Relaxed structures from a DFT study of the aqueous equilibrium [Co(H2PO4)(H2O)5]⁺ ⇌ [Co(HPO4)(H2O)5] + H⁺; ligand, in any protonation state: phosphate

They can include metastable forms and fragments. Learned potentials proposed many of the starting structures.

A dissolved species (1 Co, 12 H, 9 O and 1 P atoms, charge +1, quartet), relaxed in B3LYP-D4 in a continuum of water:
23
pbc="F F F"
Co -0.362 -0.62 -0.443
O -0.161 1.423 -0.126
P 0.278 2.038 1.181
O -0.441 1.624 2.422
O 1.849 1.672 1.267
O 0.207 3.63 1.099
O -1.042 -0.897 1.563
O -2.352 -0.24 -1.122
O 1.646 -0.974 0.218
O 0.207 -0.449 -2.497
O -0.584 -2.698 -0.8
H -2.835 -1.016 -1.448
H 2.013 -0.155 0.611
H -0.448 -2.979 -1.72
H -0.918 -0.049 2.06
H 1.103 -0.761 -2.706
H -2.932 0.163 -0.455
H -0.544 -1.566 2.058
H -0.021 -3.281 -0.265
H 2.276 1.899 2.111
H 2.272 -1.241 -0.473
H 0.164 0.456 -2.846
H 0.622 4.02 0.31

A dissolved species (1 Co, 12 H, 9 O and 1 P atoms, charge +1, quartet), relaxed in B3LYP-D4 in a continuum of water:
23
pbc="F F F"
Co -0.235 0.781 0.048
O 0.428 -3.305 -1.853
P 0.232 -2.29 -0.637
O 0.142 -0.872 -1.147
O 1.625 -2.314 0.181
O -0.894 -2.802 0.199
O -1.532 -0.375 1.297
O -1.881 1.272 -1.22
O 0.934 2.044 -1.213
O 1.394 0.284 1.347
O -0.494 2.516 1.252
H -2.69 0.766 -1.039
H 1.728 2.423 -0.803
H -1.456 -1.328 1.039
H 1.743 -0.602 1.124
H -0.95 2.374 2.098
H -0.958 3.258 0.832
H -1.302 -0.34 2.239
H 1.129 -3.058 -2.482
H -2.154 2.204 -1.22
H 2.153 0.888 1.307
H 1.246 1.609 -2.023
H 1.791 -3.135 0.678

A dissolved species (1 Co, 12 H, 9 O and 1 P atoms, charge +1, quartet), relaxed in B3LYP-D4 in a continuum of water:
23
pbc="F F F"
Co -0.534 -0.52 0.304
O 0.274 1.372 0.518
P 0.935 2.138 -0.604
O 0.225 2.204 -1.915
O 1.238 3.636 -0.147
O 2.377 1.427 -0.754
O -2.322 0.082 1.277
O 1.277 -1.223 -0.619
O 0.259 -1.007 2.233
O -1.417 -2.44 0.06
O -1.347 -0.015 -1.618
H 1.676 3.72 0.718
H 2.908 1.738 -1.508
H -3.065 -0.539 1.208
H -2.23 0.273 2.225
H 1.914 -0.489 -0.732
H 1.152 -1.594 -1.507
H 1.227 -0.967 2.29
H 0.017 -1.882 2.576
H -1.463 -2.993 0.856
H -1.019 -3.003 -0.624
H -0.849 0.779 -1.939
H -1.234 -0.696 -2.299

A dissolved species (1 Co, 12 H, 9 O and 1 P atoms, charge +1, quartet), relaxed in B3LYP-D4 in a continuum of water:
23
pbc="F F F"
Co -0.278 -0.753 0.252
O -0.007 1.288 0.504
P 1.222 2.057 0.069
O 2.555 1.478 0.406
O 1.185 2.219 -1.534
O 1.155 3.538 0.663
O -0.67 -0.955 2.337
O -2.378 -0.459 -0.039
O 1.795 -1.112 0.612
O 0.169 -0.661 -1.85
O -0.628 -2.828 0.011
H -2.651 0.47 0.039
H 2.261 -0.237 0.581
H -1.553 -3.115 0.092
H -0.353 -0.206 2.868
H 0.543 0.199 -2.115
H -2.731 -0.76 -0.892
H -1.606 -1.059 2.57
H -0.305 -3.221 -0.816
H 0.37 2.623 -1.881
H 2.218 -1.659 -0.069
H -0.59 -0.805 -2.437
H 0.278 3.958 0.628

A dissolved species (1 Co, 10 H, 8 O and 1 P atoms, charge +1, quartet), relaxed in B3LYP-D4 in a continuum of water:
20
pbc="F F F"
Co 0.267 0.444 -0.12
O -1.816 -0.172 -0.325
P -1.491 -1.582 0.109
O -0.01 -1.669 0.41
O -1.973 -2.572 -1.033
O -2.374 -2.083 1.339
O 0.797 -0.197 -2.066
O -0.238 1.193 1.808
O 2.301 0.631 0.401
O 0.097 2.397 -0.877
H -1.842 -3.519 -0.853
H -2.148 -1.669 2.19
H 0.871 -1.159 -2.178
H 1.614 0.175 -2.435
H 0.502 1.564 2.316
H -0.691 0.587 2.416
H 2.936 0.238 -0.221
H 2.634 1.525 0.586
H -0.351 3.036 -0.299
H 0.916 2.831 -1.166

A dissolved species (1 Co, 10 H, 8 O and 1 P atoms, charge +1, quartet), relaxed in B3LYP-D4 in a continuum of water:
20
pbc="F F F"
Co 0.116 -0.49 0.864
O 0.389 -0.808 -1.115
P -0.444 -0.144 -2.194
O 0.009 -0.662 -3.63
O -1.925 -0.294 -2.101
O 0.004 1.402 -2.112
O 1.986 -1.289 1.244
O -1.961 -0.622 0.607
O -0.231 -0.598 2.919
O 0.235 1.591 0.763
H -2.497 0.024 1.095
H 2.657 -1.165 0.553
H 0.532 -0.688 3.513
H 0.998 2.018 1.186
H 0.234 1.885 -0.171
H -0.798 0.084 3.313
H 2.428 -1.11 2.09
H 0.967 -0.631 -3.798
H -2.189 -0.512 -0.352
H -0.51 2.007 -2.673

A dissolved species (1 Co, 12 H, 9 O and 1 P atoms, charge +1, quartet), relaxed in B3LYP-D4 in a continuum of water:
23
pbc="F F F"
Co 0.279 -0.707 0.183
O -0.796 0.736 -0.873
P -1.382 1.989 -0.264
O -0.182 3.037 -0.005
O -2.356 2.689 -1.319
O -2.112 1.855 1.03
O 1.376 -2.197 1.229
O 1.555 0.801 1.015
O 1.591 -0.931 -1.477
O -0.983 -2.276 -0.523
O -1.023 -0.48 1.853
H -0.566 -2.9 -1.138
H 0.936 -3.058 1.313
H -1.661 -1.203 1.96
H 2.48 0.77 0.721
H 2.248 -1.644 -1.413
H -2.024 2.71 -2.234
H -1.557 0.345 1.714
H 1.25 1.709 0.83
H 2.093 -0.136 -1.722
H 0.348 3.242 -0.795
H -1.781 -1.96 -0.979
H 2.266 -2.392 0.892

A dissolved species (1 Co, 10 H, 8 O and 1 P atoms, charge +1, quartet), relaxed in B3LYP-D4 in a continuum of water:
20
pbc="F F F"
Co 0.334 -0.84 0.15
O -0.861 0.463 1.121
P -1.533 1.609 0.389
O -0.33 2.649 0.137
O -2.253 1.276 -0.875
O -2.563 2.345 1.356
O -0.988 -1.078 -1.417
O 1.584 -2.26 -0.881
O 1.759 0.601 -0.262
O 0.455 -2.181 1.692
H -0.559 3.411 -0.423
H -2.206 2.598 2.225
H -0.636 -1.217 -2.31
H -1.565 -0.27 -1.447
H 1.641 -2.117 -1.84
H 2.504 -2.296 -0.574
H 2.301 0.51 -1.063
H 1.376 1.5 -0.278
H 0.386 -1.842 2.6
H 1.152 -2.859 1.699

A dissolved species (1 Co, 12 H, 9 O and 1 P atoms, charge +1, quartet), relaxed in B3LYP-D4 in a continuum of water:
23
pbc="F F F"
Co 0.555 0.239 0.552
O -0.728 -1.245 -0.127
P -1.325 -1.28 -1.514
O -0.396 -1.143 -2.675
O -2.414 -0.088 -1.494
O -2.158 -2.625 -1.727
O 1.418 0.448 -1.393
O 1.773 1.797 1.335
O -0.864 1.762 0.05
O -0.134 0.017 2.558
O 1.984 -1.275 1.029
H -1.279 2.21 0.805
H 2.464 -1.635 0.266
H 2.437 1.526 1.989
H -0.576 0.795 2.934
H 0.889 -0.094 -2.033
H -0.757 -0.717 2.682
H -2.817 0.107 -2.358
H 2.668 -1.022 1.67
H -1.597 1.378 -0.472
H 1.393 1.355 -1.736
H 2.257 2.323 0.678
H -2.793 -2.832 -1.019

A dissolved species (1 Co, 12 H, 9 O and 1 P atoms, charge +1, quartet), relaxed in B3LYP-D4 in a continuum of water:
23
pbc="F F F"
Co 0.32 -0.423 0.651
O -1.256 0.175 -0.557
P -1.396 1.55 -1.175
O -2.848 1.689 -1.825
O -1.162 2.731 -0.296
O -0.348 1.673 -2.394
O 1.91 -1.103 1.878
O 0.179 -2.421 -0.099
O 0.468 1.527 1.503
O -1.067 -0.975 2.172
O 1.796 0.162 -0.8
H -0.092 2.141 0.96
H 1.425 0.713 -1.513
H -1.223 -1.929 2.258
H 2.791 -0.757 1.659
H -0.552 -2.549 -0.726
H 2.243 -0.575 -1.248
H 2.017 -2.067 1.942
H -3.166 0.899 -2.295
H 0.969 -2.75 -0.558
H -1.947 -0.58 2.054
H 1.365 1.898 1.475
H -0.427 0.974 -3.067

A dissolved species (1 Co, 12 H, 9 O and 1 P atoms, charge +1, quartet), relaxed in B3LYP-D4 in a continuum of water:
23
pbc="F F F"
Co 0.629 0.21 0.463
O -0.691 -1.221 -0.242
P -1.344 -1.2 -1.607
O -0.474 -0.923 -2.785
O -2.491 -0.066 -1.61
O -2.097 -2.588 -1.849
O 1.45 0.475 -1.489
O 1.992 1.646 1.225
O -0.735 1.82 0.052
O -0.064 -0.033 2.471
O 2 -1.372 0.891
H -1.132 2.231 0.836
H 2.34 -1.83 0.105
H 1.852 2.559 0.923
H -0.6 0.699 2.814
H 1.475 1.402 -1.777
H -0.601 -0.831 2.608
H -3.162 -0.167 -0.912
H 2.786 -1.116 1.401
H -1.485 1.541 -0.504
H 0.859 0.008 -2.135
H 2.053 1.698 2.192
H -2.56 -2.943 -1.071

A dissolved species with 12 outer waters (1 Co, 36 H, 21 O and 1 P atoms, charge +1, quartet), relaxed in B3LYP-D4 in a continuum of water:
59
pbc="F F F"
Co -0.145 -0.639 0.031
O 0.4 1.375 0.045
P 1.609 2.038 -0.611
O 2.851 1.19 -0.66
O 1.202 2.479 -2.074
O 1.987 3.356 0.18
O -0.842 -0.423 2.035
O -2.156 -0.218 -0.628
O 1.896 -1.069 0.566
O 0.368 -1.074 -2.011
O -0.687 -2.712 0.337
H -2.51 0.676 -0.39
H 2.403 -0.292 0.227
H -0.318 -3.063 1.194
H -0.373 0.205 2.633
H 1.291 -0.873 -2.311
H -2.783 -0.896 -0.273
H -1.772 -0.153 2.051
H -0.333 -3.29 -0.378
H 0.2 2.609 -2.216
H 2.274 -1.848 0.076
H -0.252 -0.654 -2.65
H 1.252 4.037 0.31
O -1.73 0.118 -3.291
H -2.123 -0.098 -2.41
H -2.306 -0.285 -3.958
O 0.017 5.033 0.629
H 0.264 5.748 1.235
H -0.479 4.374 1.177
O -1.343 2.746 -2.509
H -1.874 2.724 -1.682
H -1.545 1.884 -2.94
O 0.373 1.344 3.739
H 0.322 1.226 4.7
H 1.265 1.685 3.569
O 0.339 -3.614 2.654
H -0.35 -3.748 3.322
H 0.893 -2.868 2.994
O -2.906 2.346 -0.185
H -3.829 2.625 -0.096
H -2.45 2.602 0.652
O -1.079 2.833 1.746
H -0.845 2.52 2.64
H -0.513 2.274 1.15
O 3.005 -2.991 -1.001
H 3.165 -2.294 -1.672
H 2.218 -3.466 -1.341
O -3.411 -2.365 0.456
H -2.483 -2.699 0.442
H -3.901 -2.941 -0.149
O 2.987 -0.666 -2.581
H 3.3 -0.343 -3.438
H 3.054 0.096 -1.947
O 0.463 -3.805 -1.885
H 0.346 -2.876 -2.194
H 0.092 -4.377 -2.573
O 1.981 -1.489 3.278
H 1.493 -0.747 3.671
H 2.023 -1.268 2.317

A dissolved species (1 Co, 11 H, 9 O and 1 P atoms, quartet), relaxed in B3LYP-D4 in a continuum of water:
22
pbc="F F F"
Co -0.359 0.052 -0.541
O -0.085 -0.275 1.451
P 1.318 -0.661 1.972
O 1.747 -2.026 1.46
O 1.178 -0.859 3.582
O 2.315 0.461 1.706
O 0.857 -1.658 -1.029
O -2.087 -1.231 -0.574
O 1.402 1.281 -0.638
O -1.643 1.732 -0.108
O -0.68 0.431 -2.613
H -2.937 -0.764 -0.553
H 1.861 1.103 0.24
H 0.074 0.828 -3.079
H 1.269 -1.946 -0.162
H -2.275 1.572 0.612
H -2.112 -1.839 0.183
H 1.602 -1.443 -1.611
H -1.447 0.978 -2.849
H 0.978 -0.031 4.049
H 1.2 2.229 -0.65
H -2.177 2.065 -0.847

A dissolved species (1 Co, 9 H, 8 O and 1 P atoms, quartet), relaxed in B3LYP-D4 in a continuum of water:
19
pbc="F F F"
Co -0.301 -0.128 -0.316
O -0.337 0.844 1.58
P 0.712 1.879 1.118
O 0.792 1.708 -0.409
O 0.552 3.267 1.659
O 2.179 1.291 1.594
O -0.156 -0.719 -2.345
O 1.605 -1.066 0.103
O -1.323 -1.944 0.137
O -2.222 0.718 -0.712
H -0.756 -2.718 0.287
H 0.744 -0.916 -2.652
H -2.266 1.678 -0.57
H 2.078 -0.486 0.736
H -1.904 -1.895 0.913
H 2.314 1.338 2.555
H -0.691 -1.488 -2.602
H -2.571 0.572 -1.606
H 1.551 -1.936 0.53

A dissolved species (1 Co, 11 H, 9 O and 1 P atoms, quartet), relaxed in B3LYP-D4 in a continuum of water:
22
pbc="F F F"
Co 0.564 0.296 -0.143
O -1.361 -0.11 -0.665
P -2.279 -0.856 0.331
O -1.738 -2.252 0.614
O -3.73 -1.001 -0.392
O -2.556 -0.018 1.568
O 1.325 -0.155 -2.106
O 0.329 2.306 -0.892
O 2.611 0.665 0.355
O -0.08 0.939 1.81
O 0.843 -1.688 0.624
H -3.711 -1.589 -1.165
H 1.814 -0.991 -2.163
H 0.62 -0.229 -2.769
H 1.153 2.804 -1.013
H -0.229 2.869 -0.331
H 2.795 0.761 1.304
H 3.014 1.442 -0.065
H 0.377 0.487 2.536
H -1.04 0.657 1.878
H -0.086 -2.073 0.64
H 1.367 -2.262 0.044

A dissolved species (1 Co, 9 H, 8 O and 1 P atoms, quartet), relaxed in B3LYP-D4 in a continuum of water:
19
pbc="F F F"
Co -0.784 0.219 0.221
O 1.026 1.033 0.371
P 2.123 0.581 -0.633
O 3.477 1.375 -0.219
O 1.805 1.06 -2.037
O 2.37 -0.915 -0.501
O -1.185 0.613 2.228
O -0.083 -1.741 -0.012
O -2.825 -0.23 0.033
O -0.819 0.675 -1.848
H 3.847 1.082 0.63
H -1.886 0.117 2.682
H -0.416 0.596 2.82
H -0.172 -2.313 0.766
H 0.904 -1.611 -0.172
H -3.062 -0.902 -0.628
H -3.323 -0.459 0.834
H -1.129 -0.038 -2.428
H 0.133 0.859 -2.107

A dissolved species (1 Co, 9 H, 8 O and 1 P atoms, quartet), relaxed in B3LYP-D4 in a continuum of water:
19
pbc="F F F"
Co -0.332 -0.559 0.449
O -0.31 -0.679 -1.537
P 0 0.55 -2.423
O -0.78 1.776 -1.958
O -0.066 0.26 -3.896
O 1.586 0.813 -2.012
O 1.693 -0.101 0.558
O -0.359 -0.485 2.619
O -1.455 1.172 0.467
O -1.133 -2.436 0.76
H 1.987 0.502 1.259
H -0.969 -3.11 0.079
H -1.234 1.847 1.128
H 0.518 -0.548 3.031
H 1.945 1.643 -2.367
H -1.261 1.566 -0.452
H 1.911 0.33 -0.304
H -0.995 -2.87 1.618
H -0.747 0.329 2.981

A dissolved species (1 Co, 11 H, 9 O and 1 P atoms, quartet), relaxed in B3LYP-D4 in a continuum of water:
22
pbc="F F F"
Co -0.362 0.092 -0.569
O 0.251 -1.018 1.024
P 1.318 -0.443 1.984
O 2.656 -0.294 1.27
O 1.49 -1.525 3.188
O 0.823 0.815 2.676
O 1.67 0.636 -1.017
O -0.543 1.851 0.651
O -1.134 1.263 -2.181
O -0.147 -1.583 -1.902
O -2.41 -0.538 -0.308
H -0.959 -2.103 -2.014
H -3.049 0.186 -0.209
H -1.371 0.764 -2.979
H -0.093 1.599 1.513
H 1.81 1.595 -1.064
H -2.526 -1.089 0.483
H 0.523 -2.22 -1.604
H 1.874 -2.367 2.892
H -1.46 2.071 0.877
H -0.559 1.982 -2.488
H 2.199 0.325 -0.222

A dissolved species (1 Co, 9 H, 8 O and 1 P atoms, quartet), relaxed in B3LYP-D4 in a continuum of water:
19
pbc="F F F"
Co 0.216 0.209 0.003
O -1.616 0.394 -1.051
P -2.39 -0.457 -0.018
O -1.308 -0.871 1.006
O -3.639 0.15 0.548
O -2.912 -1.807 -0.775
O -0.181 1.903 1.266
O 1.875 -0.328 1.23
O 0.789 -1.37 -1.344
O 1.448 1.506 -1.152
H -2.197 -2.305 -1.203
H -0.913 1.77 1.89
H 0.566 2.209 1.806
H 1.795 -0.071 2.163
H 2.736 0.016 0.941
H 0.128 -2.067 -1.482
H 1.607 -1.835 -1.103
H 1.734 1.139 -2.005
H 2.261 1.814 -0.719

A dissolved species (1 Co, 11 H, 9 O and 1 P atoms, quartet), relaxed in B3LYP-D4 in a continuum of water:
22
pbc="F F F"
Co -0.383 0.496 -0.192
O 1.39 -0.386 0.266
P 1.497 -1.929 0.261
O 1.309 -2.494 -1.137
O 3.038 -2.289 0.639
O 0.583 -2.531 1.321
O -1.444 -0.843 1.112
O -0.705 -0.882 -1.814
O 0.552 1.839 -1.587
O -0.091 1.978 1.363
O -2.236 1.467 -0.607
H 3.274 -2.044 1.549
H -0.766 -1.555 1.322
H -1.679 -0.434 1.959
H -1.542 -1.367 -1.747
H 0.015 -1.572 -1.713
H 1.382 1.49 -1.951
H 0.782 2.704 -1.212
H -0.458 2.857 1.175
H 0.846 2.134 1.566
H -3.023 0.989 -0.299
H -2.338 2.374 -0.273

A dissolved species (1 Co, 11 H, 9 O and 1 P atoms, quartet), relaxed in B3LYP-D4 in a continuum of water:
22
pbc="F F F"
Co -0.269 0.157 -0.601
O 0.288 -1.085 0.909
P 1.367 -0.629 1.919
O 2.716 -0.442 1.246
O 1.593 -1.869 2.948
O 0.88 0.577 2.713
O 1.803 0.68 -0.989
O -0.355 1.838 0.74
O -0.871 1.424 -2.195
O -0.157 -1.445 -2.031
O -2.359 -0.341 -0.362
H -1.018 -1.745 -2.365
H -2.913 0.394 -0.054
H -0.753 2.375 -2.041
H 0.052 1.494 1.592
H 2.31 0.268 -0.229
H -2.494 -1.048 0.291
H 0.266 -2.24 -1.669
H 0.823 -2.037 3.515
H -1.262 2.101 0.959
H -1.785 1.32 -2.504
H 2.139 0.253 -1.792

A dissolved species (1 Co, 11 H, 9 O and 1 P atoms, quartet), relaxed in B3LYP-D4 in a continuum of water:
22
pbc="F F F"
Co -0.356 0.054 -0.547
O -0.086 -0.265 1.445
P 1.315 -0.658 1.969
O 1.737 -2.026 1.46
O 1.169 -0.854 3.579
O 2.317 0.459 1.705
O 0.853 -1.661 -1.032
O -2.088 -1.222 -0.592
O 1.411 1.275 -0.642
O -1.644 1.74 -0.124
O -0.677 0.444 -2.617
H -2.934 -0.751 -0.517
H 1.868 1.098 0.236
H 0.074 0.85 -3.079
H 1.262 -1.948 -0.163
H -2.176 1.627 0.681
H -2.095 -1.872 0.13
H 1.599 -1.449 -1.613
H -1.448 0.988 -2.847
H 0.964 -0.027 4.045
H 1.214 2.225 -0.658
H -2.28 1.973 -0.819

A dissolved species with 12 outer waters (1 Co, 35 H, 21 O and 1 P atoms, quartet), relaxed in B3LYP-D4 in a continuum of water:
58
pbc="F F F"
Co -0.436 0.432 -0.835
O -0.007 0.133 1.195
P 1.382 -0.376 1.678
O 1.571 -1.832 1.258
O 1.336 -0.387 3.276
O 2.481 0.557 1.193
O 0.633 -1.39 -1.281
O -2.287 -0.637 -0.724
O 1.372 1.527 -1.061
O -1.572 2.263 -0.354
O -0.863 0.869 -2.866
H -3.034 -0.027 -0.905
H 1.895 1.333 -0.241
H -0.058 0.825 -3.454
H 1.023 -1.709 -0.429
H -1.653 2.343 0.626
H -2.414 -0.975 0.198
H 1.405 -1.268 -1.892
H -1.522 0.28 -3.263
H 1.117 0.501 3.687
H 1.185 2.494 -1.077
H -2.489 2.153 -0.693
O -1.365 2.09 2.406
H -2.148 1.632 2.791
H -0.821 1.349 2.028
O 0.605 1.949 4.345
H -0.129 2.169 3.722
H 1.26 2.654 4.228
O -4.035 1.457 -1.307
H -4.852 1.624 -0.81
H -4.269 1.593 -2.239
O 4.305 -0.486 -0.566
H 3.668 -0.054 0.058
H 4.354 -1.404 -0.214
O 1.398 0.827 -4.295
H 1.987 0.208 -3.8
H 1.334 0.459 -5.189
O 2.844 -0.941 -2.774
H 3.442 -0.734 -1.998
H 3.242 -1.702 -3.221
O -2.122 -1.397 1.884
H -1.323 -0.824 1.758
H -1.74 -2.304 1.838
O -3.413 0.481 3.431
H -4.302 0.633 3.077
H -3.075 -0.307 2.946
O -0.547 -3.623 1.346
H 0.228 -3.011 1.351
H -0.815 -3.657 0.402
O 0.323 4.063 -1.227
H -0.481 3.59 -0.911
H 0.53 4.705 -0.531
O 3.942 -2.964 0.677
H 3.745 -3.7 0.079
H 3.055 -2.587 0.922
O -1.288 -3.377 -1.411
H -0.548 -2.737 -1.517
H -2.053 -2.785 -1.314
